Relaxed structures: Fm-3m TiC(100) on Fm-3m SnF3(100)

4 cells of TiC(100) on 1 of SnF3(100), with [01-1] along [011]; the film is strained by +0.4% and +0.4% in the plane and +0.0% along its normal. The learned potential PET-MAD placed the film on the substrate, for up to three pairs of terminations. DFT then relaxed up to 6 Å on each side of the interface, with the rest of the substrate held and the rest of the film rigid, and the same atoms of each slab alone.

The strained slab of Fm-3m TiC(100) alone (24 C and 24 Ti atoms), relaxed in r2SCAN+rVV10:
48
Lattice="6.1395 0 0 0 6.1395 0 0 0 24" pbc="T T F"
C 0.03 0.665 6.584
C 3.099 0.665 6.584
C 0.03 3.735 6.584
C 3.099 3.734 6.585
Ti 1.564 2.2 6.684
Ti 4.634 2.2 6.684
Ti 1.564 5.269 6.684
Ti 4.634 5.269 6.684
Ti 0.03 0.665 8.782
Ti 3.099 0.665 8.782
C 1.564 2.2 8.755
C 4.634 2.2 8.754
Ti 0.03 3.735 8.782
Ti 3.099 3.735 8.782
C 1.565 5.269 8.755
C 4.634 5.269 8.755
C 0.03 0.664 10.911
C 3.099 0.665 10.911
Ti 1.565 2.2 10.926
Ti 4.634 2.2 10.926
C 0.03 3.734 10.911
C 3.099 3.734 10.911
Ti 1.565 5.269 10.926
Ti 4.635 5.27 10.926
Ti 0.03 0.666 13.077
Ti 3.099 0.666 13.077
C 1.565 2.198 13.085
C 4.635 2.198 13.085
Ti 0.03 3.736 13.077
Ti 3.099 3.736 13.077
C 1.565 5.267 13.085
C 4.635 5.267 13.085
C 0.029 0.663 15.235
C 3.099 0.663 15.235
Ti 1.565 2.2 15.219
Ti 4.634 2.2 15.219
C 0.029 3.733 15.235
C 3.099 3.733 15.235
Ti 1.565 5.27 15.219
Ti 4.634 5.27 15.219
Ti 0.029 0.664 17.304
Ti 3.099 0.664 17.304
Ti 0.029 3.734 17.304
Ti 3.099 3.734 17.304
C 1.565 2.198 17.403
C 4.635 2.198 17.403
C 1.565 5.268 17.403
C 4.635 5.268 17.403
